Relaxed point defects in Pt5Se4 (P21/c)

Each is one defect in a periodic cell, named by the atoms that it adds and removes. Nearby atoms may have rearranged, and its site needn't be the most stable one. Unless it was free, the lattice is the bulk crystal's, which may come from another functional.

One Pt vacancy (Pt39Se32), relaxed in r2SCAN:
71
Lattice="6.6219 -9.2955 -0.0012 0 -18.591 0 -17.6141 18.591 -10.9783" pbc="T T T"
Pt -10.995 0.015 -10.956
Pt -10.986 4.643 -10.964
Pt -15.41 7.779 -10.959
Pt -10.99 9.297 -10.962
Pt -15.423 -1.545 -10.932
Pt -15.428 3.107 -10.941
Pt -15.434 12.388 -10.926
Se -11.876 -6.331 -9.467
Se -11.887 -1.701 -9.452
Se -11.881 7.59 -9.451
Se -14.531 0.183 -9.376
Se -11.891 2.949 -9.444
Se -14.531 4.829 -9.385
Se -14.528 9.484 -9.391
Se -14.502 14.137 -9.354
Pt -9.9 -7.721 -9.064
Pt -9.896 -3.078 -9.083
Pt -9.901 1.571 -9.062
Pt -9.892 6.217 -9.054
Pt -6.603 -10.059 -7.361
Pt -6.594 -5.411 -7.372
Pt -6.594 -0.756 -7.38
Pt -6.616 3.906 -7.372
Se -8.585 -2.144 -7.069
Se -8.602 2.502 -7.063
Se -4.607 -13.304 -6.983
Se -4.612 -8.677 -6.984
Se -8.587 -6.79 -7.048
Se -4.607 -4.032 -6.981
Se -4.616 0.636 -6.991
Se -8.606 7.191 -7.03
Pt -5.499 -11.616 -5.459
Pt -7.703 -8.503 -5.484
Pt -5.505 -6.978 -5.47
Pt -7.692 -3.873 -5.506
Pt -5.518 -2.322 -5.476
Pt -7.676 0.774 -5.505
Pt -5.518 2.352 -5.502
Pt -7.712 5.463 -5.495
Pt -3.308 -14.739 -5.444
Pt -3.305 -10.077 -5.448
Pt -3.316 -5.436 -5.435
Pt -3.345 -0.783 -5.433
Se 0.206 -14.584 -3.965
Se 0.226 -5.258 -3.969
Se -6.277 -0.542 -3.99
Se 0.223 -19.211 -3.947
Se -2.512 -16.537 -3.898
Se -2.39 -11.791 -3.895
Se -2.4 -7.162 -3.884
Se -2.445 -2.486 -3.868
Pt -4.388 -13.188 -3.571
Pt -4.4 -8.545 -3.573
Pt -4.428 -3.899 -3.572
Pt -1.107 -15.535 -1.928
Pt -1.083 -10.847 -1.914
Pt -1.086 -6.222 -1.87
Pt -1.105 -1.553 -1.865
Se 3.533 -23.439 -1.576
Se 3.541 -18.776 -1.572
Se 3.534 -14.122 -1.572
Se 3.537 -9.42 -1.609
Se 0.89 -16.894 -1.504
Se 0.903 -12.221 -1.521
Se 0.902 -7.623 -1.494
Se 0.898 -2.951 -1.497
Pt 4.445 -21.695 -0.027
Pt 4.433 -17.049 -0.011
Pt 0.006 -13.934 -0.017
Pt 4.433 -12.398 -0.015
Pt 4.435 -7.76 -0.022

One Se vacancy (Pt40Se31), relaxed in r2SCAN:
71
Lattice="6.6219 -9.2955 -0.0012 0 -18.591 0 -17.6141 18.591 -10.9783" pbc="T T T"
Pt -15.405 -1.545 -10.967
Se -11.896 -6.357 -9.499
Se -11.882 -1.7 -9.497
Se -11.867 2.952 -9.485
Se -11.897 7.536 -9.477
Se -14.551 0.227 -9.357
Se -14.6 4.708 -9.356
Se -14.51 9.464 -9.422
Se -14.511 14.113 -9.424
Pt -9.943 -7.734 -9.117
Pt -9.906 -3.095 -9.123
Pt -9.881 1.559 -9.112
Pt -9.884 6.191 -9.113
Pt -6.516 -5.348 -7.471
Pt -6.569 -10.074 -7.407
Pt -6.521 -0.75 -7.411
Pt -6.563 3.888 -7.413
Se -8.535 -2.143 -7.124
Se -8.547 2.492 -7.094
Se -8.564 7.124 -7.091
Se -11.183 -4.044 -7.031
Se -11.199 0.605 -7.046
Se -11.163 5.239 -6.987
Se -11.114 9.962 -7.034
Pt -5.475 -6.986 -5.551
Pt -7.669 -3.896 -5.585
Pt -3.291 -14.727 -5.484
Pt -5.46 -11.636 -5.513
Pt -3.267 -10.092 -5.501
Pt -7.64 -8.575 -5.505
Pt -3.26 -5.451 -5.466
Pt -5.455 -2.345 -5.517
Pt -3.261 -0.793 -5.485
Pt -7.639 0.769 -5.549
Pt -5.449 2.333 -5.514
Pt -7.651 5.411 -5.53
Se -2.382 -16.461 -4.045
Se -6.349 -9.954 -4.012
Se -6.38 -5.296 -4.037
Se -6.356 -0.642 -4.012
Se -6.38 3.999 -3.987
Se -2.381 -11.815 -3.936
Se -2.39 -7.196 -3.925
Se -2.388 -2.535 -3.909
Pt -4.397 -13.193 -3.59
Pt -4.388 -8.576 -3.622
Pt -4.387 -3.921 -3.613
Pt -4.366 0.746 -3.638
Pt -1.078 -15.539 -1.955
Pt -1.08 -10.876 -1.924
Pt -1.077 -6.247 -1.916
Pt -1.098 -1.612 -1.907
Se 3.57 -23.444 -1.615
Se 3.553 -18.782 -1.592
Se 0.876 -16.951 -1.56
Se 3.531 -14.18 -1.598
Se 3.55 -9.498 -1.621
Se 0.933 -2.965 -1.555
Se 0.907 -12.265 -1.544
Se 0.921 -7.616 -1.545
Pt 4.448 -21.708 -0.055
Pt 4.443 -7.776 -0.072
Pt 4.444 -17.055 -0.032
Pt 2.157 -15.553 -0.006
Pt 0.003 -13.966 -0.039
Pt 4.406 -12.482 -0.017
Pt 2.199 -10.858 -0.002
Pt 0.013 -9.305 -0.03
Pt 2.211 -6.207 -0.003
Pt 0.024 -4.673 -0.041
Pt -0.023 -0.071 -0.038
